Relaxed surfaces of Nb13N12Hg3 (P-6m2)

Miller indices refer to the conventional cell with roughly a = 3.0 Å, c = 45.0 Å. A slab's termination, or an adsorbate's site, needn't be the most stable one. Unless it was free, the lattice is the bulk crystal's, which may come from another functional.

A (0001) slab (3 Hg, 12 N and 13 Nb atoms), relaxed in RPBE with the first 24 atoms held:
28
Lattice="2.9842 0 0 -1.4921 2.5844 0 0 0 57.951" pbc="T T F"
Nb 0 0 13.286
N 1.492 0.861 14.736
Nb 0 0 16.16
N 1.492 0.861 17.613
Nb 0 0 19.058
N 1.492 0.861 20.505
Nb 0 0 21.95
N 1.492 0.861 23.397
Nb 0 0 24.843
N 1.492 0.861 26.29
Nb 0 0 27.735
N 1.492 0.861 29.181
Nb 0 0 30.628
N 1.492 0.861 32.074
Nb 0 0 33.52
N 1.492 0.861 34.966
Nb 0 0 36.412
N 1.492 0.861 37.858
Nb 0 0 39.305
N 1.492 0.861 40.75
Nb 0 0 42.197
N 1.492 0.861 43.642
Nb 0 0 45.095
N 1.492 0.861 46.519
Hg 0 0 7.546
Hg 0 1.723 10.706
Nb 0 0 47.969
Hg 0 1.723 50.585

A (0001) slab with O added as an adsorbate (9 Hg, 36 N, 39 Nb and 1 O atoms), relaxed in RPBE with the first 78 atoms held:
85
Lattice="0 5.1689 0 -4.4764 2.5844 0 0 0 57.951" pbc="T T F"
Hg 0 0 6.296
Hg -1.492 2.584 6.296
Hg -2.984 5.169 6.296
Hg -2.984 1.723 9.456
Hg 0 1.723 9.456
Hg -1.492 4.307 9.456
Nb 0 0 12.036
Nb -1.492 2.584 12.036
Nb -2.984 5.169 12.036
N -1.492 0.861 13.486
N -2.984 3.446 13.486
N 0 3.446 13.486
Nb 0 0 14.91
Nb -1.492 2.584 14.91
Nb -2.984 5.169 14.91
N -1.492 0.861 16.363
N -2.984 3.446 16.363
N 0 3.446 16.363
Nb 0 0 17.808
Nb -1.492 2.584 17.808
Nb -2.984 5.169 17.808
N -1.492 0.861 19.255
N -2.984 3.446 19.255
N 0 3.446 19.255
Nb 0 0 20.7
Nb -1.492 2.584 20.7
Nb -2.984 5.169 20.7
N -1.492 0.861 22.147
N -2.984 3.446 22.147
N 0 3.446 22.147
Nb 0 0 23.593
Nb -1.492 2.584 23.593
Nb -2.984 5.169 23.593
N -1.492 0.861 25.04
N -2.984 3.446 25.04
N 0 3.446 25.04
Nb 0 0 26.485
Nb -1.492 2.584 26.485
Nb -2.984 5.169 26.485
N -1.492 0.861 27.931
N -2.984 3.446 27.931
N 0 3.446 27.931
Nb 0 0 29.378
Nb -1.492 2.584 29.378
Nb -2.984 5.169 29.378
N -1.492 0.861 30.824
N -2.984 3.446 30.824
N 0 3.446 30.824
Nb 0 0 32.27
Nb -1.492 2.584 32.27
Nb -2.984 5.169 32.27
N -1.492 0.861 33.716
N -2.984 3.446 33.716
N 0 3.446 33.716
Nb 0 0 35.162
Nb -1.492 2.584 35.162
Nb -2.984 5.169 35.162
N -1.492 0.861 36.608
N -2.984 3.446 36.608
N 0 3.446 36.608
Nb 0 0 38.055
Nb -1.492 2.584 38.055
Nb -2.984 5.169 38.055
N -1.492 0.861 39.5
N -2.984 3.446 39.5
N 0 3.446 39.5
Nb 0 0 40.947
Nb -1.492 2.584 40.947
Nb -2.984 5.169 40.947
N -1.492 0.861 42.392
N -2.984 3.446 42.392
N 0 3.446 42.392
Nb 0 0 43.845
Nb -1.492 2.584 43.845
Nb -2.984 5.169 43.845
N -1.492 0.861 45.269
N -2.984 3.446 45.269
N 0 3.446 45.269
Nb 0 0 46.663
Nb -1.492 2.584 46.761
Nb -2.984 5.169 46.761
Hg -2.955 1.706 49.274
Hg 0 1.757 49.274
Hg -1.521 4.291 49.274
O 0 0 50.705

A (0001) slab with O added as an adsorbate (9 Hg, 36 N, 39 Nb and 1 O atoms), relaxed in RPBE with the first 78 atoms held:
85
Lattice="0 5.1689 0 -4.4764 2.5844 0 0 0 57.951" pbc="T T F"
Hg 0 0 6.296
Hg -1.492 2.584 6.296
Hg -2.984 5.169 6.296
Hg -2.984 1.723 9.456
Hg 0 1.723 9.456
Hg -1.492 4.307 9.456
Nb 0 0 12.036
Nb -1.492 2.584 12.036
Nb -2.984 5.169 12.036
N -1.492 0.861 13.486
N -2.984 3.446 13.486
N 0 3.446 13.486
Nb 0 0 14.91
Nb -1.492 2.584 14.91
Nb -2.984 5.169 14.91
N -1.492 0.861 16.363
N -2.984 3.446 16.363
N 0 3.446 16.363
Nb 0 0 17.808
Nb -1.492 2.584 17.808
Nb -2.984 5.169 17.808
N -1.492 0.861 19.255
N -2.984 3.446 19.255
N 0 3.446 19.255
Nb 0 0 20.7
Nb -1.492 2.584 20.7
Nb -2.984 5.169 20.7
N -1.492 0.861 22.147
N -2.984 3.446 22.147
N 0 3.446 22.147
Nb 0 0 23.593
Nb -1.492 2.584 23.593
Nb -2.984 5.169 23.593
N -1.492 0.861 25.04
N -2.984 3.446 25.04
N 0 3.446 25.04
Nb 0 0 26.485
Nb -1.492 2.584 26.485
Nb -2.984 5.169 26.485
N -1.492 0.861 27.931
N -2.984 3.446 27.931
N 0 3.446 27.931
Nb 0 0 29.378
Nb -1.492 2.584 29.378
Nb -2.984 5.169 29.378
N -1.492 0.861 30.824
N -2.984 3.446 30.824
N 0 3.446 30.824
Nb 0 0 32.27
Nb -1.492 2.584 32.27
Nb -2.984 5.169 32.27
N -1.492 0.861 33.716
N -2.984 3.446 33.716
N 0 3.446 33.716
Nb 0 0 35.162
Nb -1.492 2.584 35.162
Nb -2.984 5.169 35.162
N -1.492 0.861 36.608
N -2.984 3.446 36.608
N 0 3.446 36.608
Nb 0 0 38.055
Nb -1.492 2.584 38.055
Nb -2.984 5.169 38.055
N -1.492 0.861 39.5
N -2.984 3.446 39.5
N 0 3.446 39.5
Nb 0 0 40.947
Nb -1.492 2.584 40.947
Nb -2.984 5.169 40.947
N -1.492 0.861 42.392
N -2.984 3.446 42.392
N 0 3.446 42.392
Nb 0 0 43.845
Nb -1.492 2.584 43.845
Nb -2.984 5.169 43.845
N -1.492 0.861 45.269
N -2.984 3.446 45.269
N 0 3.446 45.269
Nb -4.455 2.572 46.729
Nb -1.492 2.609 46.729
Nb -3.005 5.157 46.729
Hg -3.017 1.742 49.264
Hg -4.443 4.327 49.264
Hg -1.492 4.269 49.264
O -1.492 0.861 50.679

A (0001) slab with O added as an adsorbate (9 Hg, 36 N, 39 Nb and 1 O atoms), relaxed in RPBE with the first 78 atoms held:
85
Lattice="0 5.1689 0 -4.4764 2.5844 0 0 0 57.951" pbc="T T F"
Hg -2.984 1.723 6.116
Hg 0 1.723 6.116
Hg -1.492 4.307 6.116
Nb 0 0 8.732
Nb -1.492 2.584 8.732
Nb -2.984 5.169 8.732
N -1.492 0.861 10.182
N -2.984 3.446 10.182
N 0 3.446 10.182
Nb 0 0 11.606
Nb -1.492 2.584 11.606
Nb -2.984 5.169 11.606
N -1.492 0.861 13.059
N -2.984 3.446 13.059
N 0 3.446 13.059
Nb 0 0 14.504
Nb -1.492 2.584 14.504
Nb -2.984 5.169 14.504
N -1.492 0.861 15.951
N -2.984 3.446 15.951
N 0 3.446 15.951
Nb 0 0 17.396
Nb -1.492 2.584 17.396
Nb -2.984 5.169 17.396
N -1.492 0.861 18.843
N -2.984 3.446 18.843
N 0 3.446 18.843
Nb 0 0 20.289
Nb -1.492 2.584 20.289
Nb -2.984 5.169 20.289
N -1.492 0.861 21.735
N -2.984 3.446 21.735
N 0 3.446 21.735
Nb 0 0 23.181
Nb -1.492 2.584 23.181
Nb -2.984 5.169 23.181
N -1.492 0.861 24.627
N -2.984 3.446 24.627
N 0 3.446 24.627
Nb 0 0 26.073
Nb -1.492 2.584 26.073
Nb -2.984 5.169 26.073
N -1.492 0.861 27.52
N -2.984 3.446 27.52
N 0 3.446 27.52
Nb 0 0 28.966
Nb -1.492 2.584 28.966
Nb -2.984 5.169 28.966
N -1.492 0.861 30.411
N -2.984 3.446 30.411
N 0 3.446 30.411
Nb 0 0 31.858
Nb -1.492 2.584 31.858
Nb -2.984 5.169 31.858
N -1.492 0.861 33.304
N -2.984 3.446 33.304
N 0 3.446 33.304
Nb 0 0 34.751
Nb -1.492 2.584 34.751
Nb -2.984 5.169 34.751
N -1.492 0.861 36.196
N -2.984 3.446 36.196
N 0 3.446 36.196
Nb 0 0 37.643
Nb -1.492 2.584 37.643
Nb -2.984 5.169 37.643
N -1.492 0.861 39.088
N -2.984 3.446 39.088
N 0 3.446 39.088
Nb 0 0 40.541
Nb -1.492 2.584 40.541
Nb -2.984 5.169 40.541
N -1.492 0.861 41.965
N -2.984 3.446 41.965
N 0 3.446 41.965
Nb 0 0 43.415
Nb -1.492 2.584 43.415
Nb -2.984 5.169 43.415
Hg -2.981 1.721 46.008
Hg -0.003 1.721 46.008
Hg -1.492 4.311 46.008
Hg -4.304 2.485 49.442
Hg -1.492 2.783 49.442
Hg -3.156 5.069 49.442
O -1.492 0.861 50.555

A (0001) slab (9 Hg, 36 N and 39 Nb atoms), relaxed in RPBE with the first 78 atoms held:
84
Lattice="0 5.1689 0 -4.4764 2.5844 0 0 0 57.951" pbc="T T F"
Hg 0 0 6.296
Hg -1.492 2.584 6.296
Hg -2.984 5.169 6.296
Hg -2.984 1.723 9.456
Hg 0 1.723 9.456
Hg -1.492 4.307 9.456
Nb 0 0 12.036
Nb -1.492 2.584 12.036
Nb -2.984 5.169 12.036
N -1.492 0.861 13.486
N -2.984 3.446 13.486
N 0 3.446 13.486
Nb 0 0 14.91
Nb -1.492 2.584 14.91
Nb -2.984 5.169 14.91
N -1.492 0.861 16.363
N -2.984 3.446 16.363
N 0 3.446 16.363
Nb 0 0 17.808
Nb -1.492 2.584 17.808
Nb -2.984 5.169 17.808
N -1.492 0.861 19.255
N -2.984 3.446 19.255
N 0 3.446 19.255
Nb 0 0 20.7
Nb -1.492 2.584 20.7
Nb -2.984 5.169 20.7
N -1.492 0.861 22.147
N -2.984 3.446 22.147
N 0 3.446 22.147
Nb 0 0 23.593
Nb -1.492 2.584 23.593
Nb -2.984 5.169 23.593
N -1.492 0.861 25.04
N -2.984 3.446 25.04
N 0 3.446 25.04
Nb 0 0 26.485
Nb -1.492 2.584 26.485
Nb -2.984 5.169 26.485
N -1.492 0.861 27.931
N -2.984 3.446 27.931
N 0 3.446 27.931
Nb 0 0 29.378
Nb -1.492 2.584 29.378
Nb -2.984 5.169 29.378
N -1.492 0.861 30.824
N -2.984 3.446 30.824
N 0 3.446 30.824
Nb 0 0 32.27
Nb -1.492 2.584 32.27
Nb -2.984 5.169 32.27
N -1.492 0.861 33.716
N -2.984 3.446 33.716
N 0 3.446 33.716
Nb 0 0 35.162
Nb -1.492 2.584 35.162
Nb -2.984 5.169 35.162
N -1.492 0.861 36.608
N -2.984 3.446 36.608
N 0 3.446 36.608
Nb 0 0 38.055
Nb -1.492 2.584 38.055
Nb -2.984 5.169 38.055
N -1.492 0.861 39.5
N -2.984 3.446 39.5
N 0 3.446 39.5
Nb 0 0 40.947
Nb -1.492 2.584 40.947
Nb -2.984 5.169 40.947
N -1.492 0.861 42.392
N -2.984 3.446 42.392
N 0 3.446 42.392
Nb 0 0 43.845
Nb -1.492 2.584 43.845
Nb -2.984 5.169 43.845
N -1.492 0.861 45.269
N -2.984 3.446 45.269
N 0 3.446 45.269
Nb 0 0 46.716
Nb -1.492 2.584 46.716
Nb -2.984 5.169 46.716
Hg -2.985 1.723 49.333
Hg 0 1.723 49.333
Hg -1.492 4.308 49.333
